Relaxed structures from a DFT study of W at the coincidence interface of Ir(111) with Ti-terminated TiN(111)

They can include metastable forms and reference structures, such as a clean host or a free molecule. Learned potentials proposed many of the starting structures, and made any amorphous part.

A periodic cell (Ir95N39Ti52W), relaxed in r2SCAN with the first 42 atoms held:
187
Lattice="10.8748 0 0 -5.4374 9.4178 0 5.4374 -3.1393 22.7769" pbc="T T T"
N 8.325 -2.415 18.509
N 11.258 -1.698 18.538
N 14.237 -1.001 18.509
N 6.295 -0.256 18.518
N 9.211 0.513 18.538
N 12.149 1.181 18.538
N 10.056 3.412 18.509
N 2.066 4.091 18.518
N 7.945 5.579 18.518
N -0.002 6.277 18.484
N 4.222 1.892 18.575
N 7.121 2.71 18.575
N 4.963 4.812 18.575
Ti 12.946 -2.128 19.702
Ti 5.066 -1.48 19.694
Ti 7.995 -0.733 19.702
Ti 10.873 -0.001 19.678
Ti 2.955 0.66 19.691
Ti 5.984 1.402 19.691
Ti 8.822 2.229 19.691
Ti 11.678 2.857 19.702
Ti 3.658 3.531 19.691
Ti 6.664 4.481 19.691
Ti 9.62 5.127 19.694
Ti 1.621 5.767 19.694
Ti 4.53 6.526 19.691
Ir 9.544 -0.803 21.832
Ir 12.232 -0.751 21.832
Ir 10.843 1.551 21.832
Ir -0.002 6.277 21.841
Ir 4.015 -0.765 21.875
Ir 6.721 -0.771 21.879
Ir 8.104 1.493 21.891
Ir 2.676 1.65 21.891
Ir 9.526 3.86 21.875
Ir 1.407 3.979 21.879
Ir 8.178 6.206 21.879
Ir 2.766 6.319 21.875
Ir 5.526 6.272 21.891
Ir 5.365 1.597 22.014
Ir 6.806 3.848 22.014
Ir 4.136 3.97 22.014
Ir -0.024 1.561 1.377
Ir 2.702 1.573 1.365
Ir 5.457 1.574 1.364
Ir 8.16 1.559 1.363
Ir -1.406 3.928 1.403
Ir 1.319 3.901 1.4
Ir 4.064 3.905 1.367
Ir 6.778 3.948 1.366
Ir 2.738 6.244 1.407
Ir -2.727 6.327 1.399
Ir -0.001 6.281 1.44
Ir 5.442 6.294 1.369
Ir 1.397 8.614 1.398
Ir 4.095 8.621 1.38
Ir -4.08 8.66 1.377
Ir -1.342 8.672 1.407
Ir 1.342 0.804 3.569
Ir 4.08 0.803 3.598
Ir 6.808 0.795 3.57
Ir 9.508 0.782 3.592
Ir -0.024 3.137 3.6
Ir 2.713 3.139 3.597
Ir 5.435 3.14 3.596
Ir 8.136 3.14 3.6
Ir -1.376 5.49 3.59
Ir 1.357 5.487 3.611
Ir 4.087 5.487 3.598
Ir 6.794 5.503 3.598
Ir 2.73 7.843 3.601
Ir -2.72 7.876 3.599
Ir 0.004 7.865 3.61
Ir 5.444 7.854 3.593
Ir 2.726 0.004 5.828
Ir 5.431 0.002 5.839
Ir 8.161 0.015 5.807
Ir 10.875 0.009 5.812
Ir 1.351 2.341 5.808
Ir 4.078 2.356 5.818
Ir 6.796 2.363 5.817
Ir 9.507 2.362 5.82
Ir -0.019 4.71 5.8
Ir 2.709 4.692 5.815
Ir 5.429 4.714 5.825
Ir 8.139 4.731 5.81
Ir -1.37 7.094 5.811
Ir 1.368 7.063 5.796
Ir 4.075 7.072 5.82
Ir 6.78 7.08 5.813
W 4.113 -0.75 8.036
Ir 6.83 -0.776 7.994
Ir 9.525 -0.795 8.044
Ir 12.249 -0.754 8.041
Ir 2.739 1.568 8.042
Ir 5.45 1.578 8.026
Ir 8.141 1.59 8.043
Ir 10.854 1.575 8.043
Ir 1.334 3.899 8.005
Ir 4.074 3.904 8.03
Ir 6.776 3.948 8.034
Ir 9.472 3.959 8.011
Ir 2.715 6.242 8.004
Ir -0.013 6.301 7.966
Ir 5.429 6.277 8.041
Ir 8.136 6.337 8.007
Ir 1.297 5.465 10.172
Ir -1.375 5.587 10.184
Ir 0.071 7.836 10.17
Ir 4.133 0.802 10.299
Ir 6.849 0.77 10.322
Ir 9.511 0.76 10.341
Ir 2.664 3.119 10.313
Ir -0.087 3.159 10.286
Ir 8.129 3.222 10.3
Ir 4.025 5.452 10.296
Ir 6.776 5.569 10.32
Ir 2.754 7.776 10.284
Ir -2.674 7.938 10.292
Ir 1.332 0.812 10.366
Ir 5.436 3.151 10.351
Ir 5.463 7.877 10.353
Ti 4.874 -1.412 12.5
Ti 7.917 -0.671 12.496
Ti 10.874 -0.011 12.508
Ti 2.873 0.716 12.499
Ti 5.811 1.474 12.497
Ti 8.797 2.12 12.482
Ti 0.902 2.876 12.496
Ti 3.817 3.64 12.493
Ti 6.693 4.281 12.497
Ti 9.646 4.926 12.496
Ti 1.778 5.865 12.498
Ti 4.631 6.546 12.484
Ti 7.483 7.17 12.502
N 9.594 -1.191 13.646
N 10.484 1.688 13.647
N 0.472 4.594 13.612
N -1.689 6.695 13.615
N 1.21 7.513 13.603
N 12.531 -0.524 13.65
N 4.576 0.247 13.668
N 7.507 0.991 13.678
N 2.547 2.406 13.677
N 5.438 3.134 13.706
N 8.365 3.829 13.669
N 3.369 5.317 13.671
N 6.255 5.999 13.681
Ti 6.26 -0.241 14.842
Ti 2.104 4.102 14.847
Ti 7.943 5.533 14.849
Ti -0.002 6.271 14.809
Ti 11.274 -1.701 14.869
Ti 3.329 -0.986 14.858
Ti 9.201 0.495 14.867
Ti 12.139 1.192 14.872
Ti 4.187 1.919 14.864
Ti 7.112 2.66 14.863
Ti 10.052 3.367 14.855
Ti 5.011 4.824 14.862
Ti 2.924 7.015 14.854
N 12.955 -2.191 16.089
N 5.013 -1.459 16.075
N 7.938 -0.716 16.086
N 10.872 -0.005 16.094
N 2.932 0.706 16.1
N 5.857 1.448 16.112
N 8.79 2.18 16.099
N 11.725 2.893 16.087
N 3.765 3.613 16.113
N 6.685 4.342 16.114
N 9.624 5.066 16.075
N 1.669 5.796 16.074
N 4.583 6.516 16.1
Ti 6.684 -1.929 17.325
Ti 9.604 -1.202 17.317
Ti 12.545 -0.503 17.318
Ti 4.609 0.229 17.341
Ti 7.541 0.974 17.331
Ti 10.468 1.694 17.316
Ti 2.509 2.394 17.333
Ti 8.366 3.874 17.342
Ti 0.425 4.586 17.325
Ti 3.332 5.304 17.341
Ti 6.256 6.041 17.332
Ti 9.198 6.748 17.328
Ti 5.436 3.137 17.378

A periodic cell (Ir95N39Ti52W), relaxed in r2SCAN with the first 42 atoms held:
187
Lattice="10.8748 0 0 -5.4374 9.4178 0 5.4374 -3.1393 22.7769" pbc="T T T"
N 8.325 -2.415 18.509
N 11.258 -1.698 18.538
N 14.237 -1.001 18.509
N 6.295 -0.256 18.518
N 9.211 0.513 18.538
N 12.149 1.181 18.538
N 10.056 3.412 18.509
N 2.066 4.091 18.518
N 7.945 5.579 18.518
N -0.002 6.277 18.484
N 4.222 1.892 18.575
N 7.121 2.71 18.575
N 4.963 4.812 18.575
Ti 12.946 -2.128 19.702
Ti 5.066 -1.48 19.694
Ti 7.995 -0.733 19.702
Ti 10.873 -0.001 19.678
Ti 2.955 0.66 19.691
Ti 5.984 1.402 19.691
Ti 8.822 2.229 19.691
Ti 11.678 2.857 19.702
Ti 3.658 3.531 19.691
Ti 6.664 4.481 19.691
Ti 9.62 5.127 19.694
Ti 1.621 5.767 19.694
Ti 4.53 6.526 19.691
Ir 9.544 -0.803 21.832
Ir 12.232 -0.751 21.832
Ir 10.843 1.551 21.832
Ir -0.002 6.277 21.841
Ir 4.015 -0.765 21.875
Ir 6.721 -0.771 21.879
Ir 8.104 1.493 21.891
Ir 2.676 1.65 21.891
Ir 9.526 3.86 21.875
Ir 1.407 3.979 21.879
Ir 8.178 6.206 21.879
Ir 2.766 6.319 21.875
Ir 5.526 6.272 21.891
Ir 5.365 1.597 22.014
Ir 6.806 3.848 22.014
Ir 4.136 3.97 22.014
Ir -0.029 1.561 1.378
Ir 2.699 1.572 1.365
Ir 5.456 1.572 1.367
Ir 8.157 1.559 1.367
Ir -1.409 3.924 1.404
Ir 1.314 3.899 1.402
Ir 4.061 3.902 1.365
Ir 6.777 3.944 1.366
Ir 2.734 6.243 1.403
Ir -2.727 6.325 1.398
Ir -0.004 6.281 1.441
Ir 5.437 6.293 1.367
Ir 1.394 8.615 1.4
Ir 4.091 8.623 1.38
Ir -4.085 8.66 1.377
Ir -1.344 8.672 1.405
Ir 1.346 0.787 3.57
Ir 4.07 0.806 3.599
Ir 6.793 0.787 3.595
Ir 9.505 0.782 3.593
Ir -0.026 3.137 3.6
Ir 2.705 3.141 3.596
Ir 5.426 3.144 3.596
Ir 8.134 3.14 3.602
Ir -1.391 5.508 3.588
Ir 1.355 5.483 3.611
Ir 4.093 5.49 3.575
Ir 6.787 5.501 3.595
Ir 2.727 7.836 3.6
Ir -2.727 7.873 3.6
Ir -0.001 7.858 3.61
Ir 5.436 7.851 3.592
Ir 2.704 0.012 5.809
Ir 5.441 0.011 5.813
Ir 8.165 0.008 5.816
Ir 10.868 0.01 5.814
Ir 1.345 2.363 5.836
Ir 4.073 2.352 5.818
Ir 6.79 2.371 5.824
Ir 9.497 2.36 5.813
Ir -0.005 4.696 5.82
Ir 2.696 4.689 5.825
Ir 5.413 4.716 5.816
Ir 8.133 4.728 5.811
Ir -1.377 7.074 5.798
Ir 1.358 7.069 5.799
Ir 4.067 7.06 5.813
Ir 6.772 7.08 5.817
Ir 4.1 -0.752 8.006
Ir 6.827 -0.78 8.001
Ir 9.515 -0.801 8.046
Ir 12.23 -0.752 8.041
Ir 2.714 1.584 8.037
Ir 5.44 1.592 8.029
Ir 8.137 1.59 8.042
Ir 10.842 1.588 8.04
W 1.327 3.895 8.035
Ir 4.045 3.906 8.033
Ir 6.761 3.945 8.034
Ir 9.475 3.953 8.011
Ir 2.697 6.233 8.007
Ir -0.016 6.28 7.965
Ir 5.408 6.269 8.04
Ir 8.121 6.318 8.004
Ir 1.26 5.464 10.187
Ir -1.391 5.577 10.182
Ir 0.047 7.842 10.164
Ir 4.131 0.781 10.305
Ir 6.839 0.769 10.3
Ir -0.116 3.139 10.291
Ir 2.655 3.102 10.296
Ir 8.114 3.213 10.312
Ir 3.994 5.443 10.319
Ir 6.758 5.558 10.303
Ir 2.734 7.777 10.289
Ir -2.684 7.934 10.287
Ir 5.446 7.876 10.341
Ir 1.315 0.812 10.371
Ir 9.494 0.756 10.351
Ir 5.419 3.147 10.351
Ti 4.9 -1.422 12.498
Ti 7.922 -0.668 12.497
Ti 10.876 -0.002 12.508
Ti 2.88 0.716 12.489
Ti 5.806 1.472 12.491
Ti 8.798 2.123 12.49
Ti 0.916 2.888 12.498
Ti 3.822 3.646 12.503
Ti 6.695 4.284 12.495
Ti 9.656 4.929 12.497
Ti 1.797 5.864 12.508
Ti 4.642 6.551 12.483
Ti 7.496 7.177 12.491
N 9.601 -1.189 13.647
N 12.537 -0.524 13.647
N 10.49 1.693 13.647
N 0.479 4.596 13.618
N -1.682 6.699 13.613
N 1.222 7.513 13.609
N 4.581 0.244 13.665
N 7.511 0.994 13.677
N 2.552 2.405 13.673
N 5.44 3.135 13.703
N 8.368 3.833 13.67
N 3.379 5.318 13.676
N 6.261 5.999 13.678
Ti 6.266 -0.238 14.843
Ti 2.106 4.1 14.85
Ti 7.949 5.535 14.845
Ti 0.004 6.271 14.811
Ti 11.281 -1.701 14.869
Ti 3.334 -0.985 14.855
Ti 9.205 0.495 14.87
Ti 12.144 1.193 14.869
Ti 4.19 1.919 14.862
Ti 7.113 2.661 14.861
Ti 10.058 3.368 14.855
Ti 5.015 4.825 14.864
Ti 2.93 7.016 14.855
N 12.958 -2.19 16.087
N 5.017 -1.457 16.074
N 7.941 -0.715 16.087
N 10.875 -0.004 16.093
N 2.935 0.706 16.099
N 5.859 1.448 16.112
N 8.793 2.182 16.099
N 11.727 2.892 16.088
N 3.769 3.612 16.114
N 6.689 4.343 16.113
N 9.626 5.066 16.075
N 1.673 5.796 16.076
N 4.588 6.518 16.101
Ti 6.686 -1.928 17.325
Ti 9.606 -1.201 17.316
Ti 12.546 -0.502 17.317
Ti 4.611 0.229 17.341
Ti 7.543 0.975 17.331
Ti 10.471 1.694 17.318
Ti 2.51 2.393 17.333
Ti 8.367 3.874 17.342
Ti 0.426 4.587 17.326
Ti 3.333 5.305 17.342
Ti 6.258 6.041 17.332
Ti 9.198 6.749 17.327
Ti 5.437 3.137 17.379

A periodic cell (Ir95N39Ti52W), relaxed in r2SCAN with the first 42 atoms held:
187
Lattice="10.8748 0 0 -5.4374 9.4178 0 5.4374 -3.1393 22.7769" pbc="T T T"
N 8.325 -2.415 18.509
N 11.258 -1.698 18.538
N 14.237 -1.001 18.509
N 6.295 -0.256 18.518
N 9.211 0.513 18.538
N 12.149 1.181 18.538
N 10.056 3.412 18.509
N 2.066 4.091 18.518
N 7.945 5.579 18.518
N -0.002 6.277 18.484
N 4.222 1.892 18.575
N 7.121 2.71 18.575
N 4.963 4.812 18.575
Ti 12.946 -2.128 19.702
Ti 5.066 -1.48 19.694
Ti 7.995 -0.733 19.702
Ti 10.873 -0.001 19.678
Ti 2.955 0.66 19.691
Ti 5.984 1.402 19.691
Ti 8.822 2.229 19.691
Ti 11.678 2.857 19.702
Ti 3.658 3.531 19.691
Ti 6.664 4.481 19.691
Ti 9.62 5.127 19.694
Ti 1.621 5.767 19.694
Ti 4.53 6.526 19.691
Ir 9.544 -0.803 21.832
Ir 12.232 -0.751 21.832
Ir 10.843 1.551 21.832
Ir -0.002 6.277 21.841
Ir 4.015 -0.765 21.875
Ir 6.721 -0.771 21.879
Ir 8.104 1.493 21.891
Ir 2.676 1.65 21.891
Ir 9.526 3.86 21.875
Ir 1.407 3.979 21.879
Ir 8.178 6.206 21.879
Ir 2.766 6.319 21.875
Ir 5.526 6.272 21.891
Ir 5.365 1.597 22.014
Ir 6.806 3.848 22.014
Ir 4.136 3.97 22.014
Ir -0.025 1.561 1.379
Ir 2.701 1.571 1.367
Ir 5.458 1.572 1.367
Ir 8.159 1.559 1.367
Ir -1.408 3.926 1.404
Ir 1.318 3.899 1.397
Ir 4.064 3.902 1.367
Ir 6.778 3.945 1.366
Ir 2.737 6.24 1.404
Ir -2.727 6.325 1.398
Ir -0.003 6.28 1.444
Ir 5.441 6.291 1.369
Ir 1.396 8.615 1.397
Ir 4.094 8.621 1.378
Ir -4.08 8.658 1.379
Ir -1.341 8.672 1.403
Ir 1.35 0.796 3.593
Ir 4.077 0.801 3.6
Ir 6.797 0.783 3.597
Ir 9.506 0.779 3.594
Ir -0.024 3.123 3.579
Ir 2.709 3.14 3.597
Ir 5.433 3.142 3.592
Ir 8.138 3.138 3.601
Ir -1.374 5.501 3.609
Ir 1.356 5.484 3.609
Ir 4.083 5.486 3.6
Ir 6.794 5.501 3.596
Ir 2.741 7.842 3.577
Ir 5.441 7.849 3.594
Ir -2.731 7.878 3.578
Ir 0.004 7.858 3.608
Ir 2.716 0 5.811
Ir 5.451 0.014 5.807
Ir 8.167 0.004 5.808
Ir 10.869 0.004 5.822
Ir 1.346 2.345 5.81
Ir 4.073 2.347 5.824
Ir 6.8 2.364 5.823
Ir 9.511 2.364 5.811
Ir -0.015 4.721 5.818
Ir 2.714 4.69 5.807
Ir 5.424 4.718 5.824
Ir 8.132 4.724 5.808
Ir -1.354 7.072 5.818
Ir 1.351 7.055 5.816
Ir 4.067 7.067 5.812
Ir 6.784 7.082 5.809
Ir 4.118 -0.762 8.009
Ir 6.831 -0.789 7.997
Ir 9.519 -0.803 8.043
Ir 12.244 -0.761 8.043
Ir 2.727 1.575 8.044
Ir 5.455 1.582 8.026
Ir 8.144 1.588 8.043
Ir 10.844 1.58 8.043
Ir 1.323 3.901 7.999
Ir 4.067 3.906 8.027
Ir 6.773 3.945 8.027
Ir 9.472 3.963 8.01
Ir 2.701 6.234 8.007
W -0.009 6.285 8.006
Ir 5.421 6.272 8.043
Ir 8.137 6.323 7.998
Ir 1.297 5.447 10.181
Ir -1.394 5.573 10.186
Ir 0.064 7.843 10.18
Ir 1.326 0.811 10.347
Ir 4.141 0.785 10.303
Ir 6.85 0.77 10.305
Ir 9.506 0.759 10.341
Ir 2.664 3.108 10.309
Ir 5.432 3.146 10.341
Ir -0.097 3.158 10.301
Ir 8.12 3.211 10.303
Ir 4.024 5.444 10.3
Ir 6.774 5.561 10.309
Ir 2.742 7.77 10.296
Ir -2.669 7.929 10.302
Ir 5.46 7.87 10.344
Ti 4.884 -1.43 12.512
Ti 7.917 -0.665 12.494
Ti 10.874 -0.008 12.506
Ti 2.879 0.721 12.485
Ti 5.804 1.472 12.49
Ti 8.802 2.126 12.483
Ti 0.905 2.882 12.495
Ti 3.814 3.642 12.491
Ti 6.693 4.283 12.491
Ti 9.664 4.931 12.51
Ti 1.77 5.887 12.511
Ti 4.631 6.55 12.484
Ti 7.489 7.178 12.493
N 9.597 -1.187 13.646
N 12.534 -0.522 13.647
N 10.488 1.69 13.647
N 0.477 4.595 13.621
N -1.69 6.699 13.622
N 1.216 7.52 13.618
N 4.576 0.245 13.666
N 7.509 0.996 13.675
N 2.548 2.407 13.675
N 5.437 3.134 13.7
N 8.367 3.833 13.667
N 3.369 5.32 13.668
N 6.253 5.998 13.677
Ti 6.262 -0.237 14.844
Ti 2.104 4.105 14.846
Ti 7.944 5.535 14.845
Ti -0.001 6.273 14.819
Ti 11.276 -1.702 14.869
Ti 3.327 -0.983 14.859
Ti 9.202 0.496 14.867
Ti 12.141 1.193 14.868
Ti 4.188 1.921 14.861
Ti 7.111 2.662 14.859
Ti 10.054 3.367 14.859
Ti 5.01 4.823 14.86
Ti 2.926 7.019 14.857
N 12.955 -2.19 16.089
N 5.014 -1.456 16.077
N 7.939 -0.713 16.088
N 10.873 -0.004 16.092
N 2.933 0.707 16.099
N 5.858 1.45 16.111
N 8.79 2.182 16.099
N 11.727 2.893 16.088
N 3.766 3.613 16.112
N 6.685 4.343 16.112
N 9.624 5.066 16.077
N 1.671 5.797 16.077
N 4.585 6.517 16.099
Ti 6.685 -1.928 17.327
Ti 9.606 -1.2 17.317
Ti 12.544 -0.502 17.317
Ti 4.61 0.23 17.341
Ti 7.542 0.976 17.33
Ti 10.47 1.693 17.316
Ti 2.509 2.393 17.331
Ti 8.366 3.874 17.342
Ti 0.425 4.587 17.327
Ti 3.333 5.305 17.341
Ti 6.255 6.041 17.331
Ti 9.197 6.749 17.328
Ti 5.436 3.137 17.378

A periodic cell (Ir95N39Ti52W), relaxed in r2SCAN with the first 42 atoms held:
187
Lattice="10.8748 0 0 -5.4374 9.4178 0 5.4374 -3.1393 22.7769" pbc="T T T"
N 8.325 -2.415 18.509
N 11.258 -1.698 18.538
N 14.237 -1.001 18.509
N 6.295 -0.256 18.518
N 9.211 0.513 18.538
N 12.149 1.181 18.538
N 10.056 3.412 18.509
N 2.066 4.091 18.518
N 7.945 5.579 18.518
N -0.002 6.277 18.484
N 4.222 1.892 18.575
N 7.121 2.71 18.575
N 4.963 4.812 18.575
Ti 12.946 -2.128 19.702
Ti 5.066 -1.48 19.694
Ti 7.995 -0.733 19.702
Ti 10.873 -0.001 19.678
Ti 2.955 0.66 19.691
Ti 5.984 1.402 19.691
Ti 8.822 2.229 19.691
Ti 11.678 2.857 19.702
Ti 3.658 3.531 19.691
Ti 6.664 4.481 19.691
Ti 9.62 5.127 19.694
Ti 1.621 5.767 19.694
Ti 4.53 6.526 19.691
Ir 9.544 -0.803 21.832
Ir 12.232 -0.751 21.832
Ir 10.843 1.551 21.832
Ir -0.002 6.277 21.841
Ir 4.015 -0.765 21.875
Ir 6.721 -0.771 21.879
Ir 8.104 1.493 21.891
Ir 2.676 1.65 21.891
Ir 9.526 3.86 21.875
Ir 1.407 3.979 21.879
Ir 8.178 6.206 21.879
Ir 2.766 6.319 21.875
Ir 5.526 6.272 21.891
Ir 5.365 1.597 22.014
Ir 6.806 3.848 22.014
Ir 4.136 3.97 22.014
Ir -0.028 1.565 1.376
Ir 2.699 1.576 1.365
Ir 5.456 1.576 1.363
Ir 8.158 1.564 1.364
Ir -1.409 3.928 1.402
Ir 1.316 3.904 1.399
Ir 4.062 3.908 1.366
Ir 6.776 3.95 1.362
Ir 2.736 6.248 1.403
Ir -2.728 6.33 1.407
Ir -0.003 6.284 1.439
Ir 5.438 6.297 1.365
Ir 1.395 8.619 1.397
Ir 4.092 8.627 1.378
Ir -4.084 8.665 1.376
Ir -1.343 8.678 1.4
Ir 1.345 0.806 3.584
Ir 4.075 0.814 3.592
Ir 6.794 0.795 3.593
Ir 9.504 0.789 3.589
Ir -0.027 3.143 3.596
Ir 2.708 3.148 3.596
Ir 8.133 3.145 3.596
Ir 5.43 3.15 3.589
Ir -1.381 5.51 3.599
Ir 1.357 5.493 3.605
Ir 4.081 5.494 3.595
Ir 6.789 5.509 3.585
Ir 2.728 7.848 3.597
Ir -2.726 7.881 3.59
Ir 0.003 7.869 3.605
Ir 5.436 7.861 3.587
Ir 2.709 0.005 5.781
Ir 5.443 0.025 5.808
Ir 8.163 0.021 5.808
Ir 10.868 0.018 5.818
Ir 1.348 2.359 5.81
Ir 4.073 2.366 5.819
Ir 6.79 2.38 5.816
Ir 9.505 2.373 5.816
Ir -0.03 4.727 5.776
Ir 2.71 4.702 5.808
Ir 5.434 4.731 5.791
Ir 8.13 4.737 5.808
Ir -1.379 7.092 5.791
Ir 1.36 7.074 5.798
Ir 4.07 7.073 5.814
Ir 6.775 7.088 5.806
Ir 6.827 -0.763 8.002
Ir 9.522 -0.789 8.046
Ir 4.097 -0.735 8.003
Ir 12.234 -0.744 8.035
Ir 2.722 1.585 8.04
Ir 5.456 1.593 8.024
Ir 8.14 1.605 8.045
Ir 10.831 1.585 8.039
Ir 1.326 3.9 8.023
Ir 6.761 3.957 8.028
Ir 9.466 3.966 8.01
Ir -0.025 6.301 7.957
Ir 2.705 6.262 7.999
Ir 5.413 6.278 8.036
Ir 8.117 6.333 8.004
Ir 4.065 3.91 8.056
W 2.648 3.155 10.159
Ir 1.273 5.495 10.153
Ir -1.388 5.599 10.176
Ir 0.045 7.863 10.168
Ir 4.118 0.828 10.3
Ir 6.842 0.793 10.308
Ir 9.509 0.778 10.348
Ir -0.087 3.178 10.311
Ir 8.12 3.236 10.309
Ir 3.985 5.449 10.32
Ir 6.755 5.578 10.311
Ir 2.743 7.796 10.28
Ir -2.683 7.959 10.296
Ir 1.335 0.855 10.366
Ir 5.427 3.165 10.357
Ir 5.456 7.899 10.359
Ti 4.905 -1.437 12.501
Ti 7.918 -0.676 12.494
Ti 10.872 -0.017 12.515
Ti 2.876 0.714 12.491
Ti 5.807 1.467 12.496
Ti 8.796 2.116 12.481
Ti 0.899 2.862 12.527
Ti 6.695 4.281 12.497
Ti 9.653 4.919 12.492
Ti 1.797 5.832 12.489
Ti 4.646 6.543 12.489
Ti 7.499 7.173 12.489
Ti 3.816 3.63 12.557
N 9.596 -1.196 13.649
N 0.477 4.586 13.619
N -1.682 6.69 13.614
N 1.225 7.497 13.604
N 12.536 -0.532 13.652
N 4.58 0.232 13.664
N 7.509 0.987 13.677
N 10.483 1.681 13.657
N 2.552 2.397 13.697
N 5.445 3.126 13.71
N 8.369 3.826 13.669
N 3.383 5.315 13.686
N 6.262 5.995 13.681
Ti 6.267 -0.246 14.843
Ti 7.949 5.532 14.844
Ti 0.005 6.263 14.809
Ti 2.929 7.006 14.85
Ti 11.279 -1.71 14.872
Ti 3.333 -0.993 14.857
Ti 9.201 0.491 14.87
Ti 12.148 1.188 14.871
Ti 4.193 1.906 14.874
Ti 7.113 2.656 14.863
Ti 10.05 3.362 14.861
Ti 2.104 4.095 14.863
Ti 5.019 4.818 14.873
N 12.958 -2.194 16.089
N 5.017 -1.463 16.074
N 7.94 -0.721 16.087
N 10.874 -0.008 16.094
N 2.935 0.7 16.102
N 5.861 1.443 16.114
N 8.791 2.177 16.102
N 11.725 2.888 16.094
N 3.769 3.608 16.118
N 6.691 4.34 16.116
N 9.626 5.063 16.076
N 1.671 5.793 16.078
N 4.587 6.515 16.102
Ti 6.686 -1.931 17.325
Ti 9.605 -1.202 17.319
Ti 12.546 -0.505 17.319
Ti 4.611 0.225 17.343
Ti 7.542 0.973 17.331
Ti 10.471 1.692 17.319
Ti 2.509 2.391 17.335
Ti 8.366 3.873 17.342
Ti 0.425 4.585 17.329
Ti 3.334 5.305 17.343
Ti 6.259 6.041 17.332
Ti 9.199 6.747 17.327
Ti 5.436 3.135 17.381
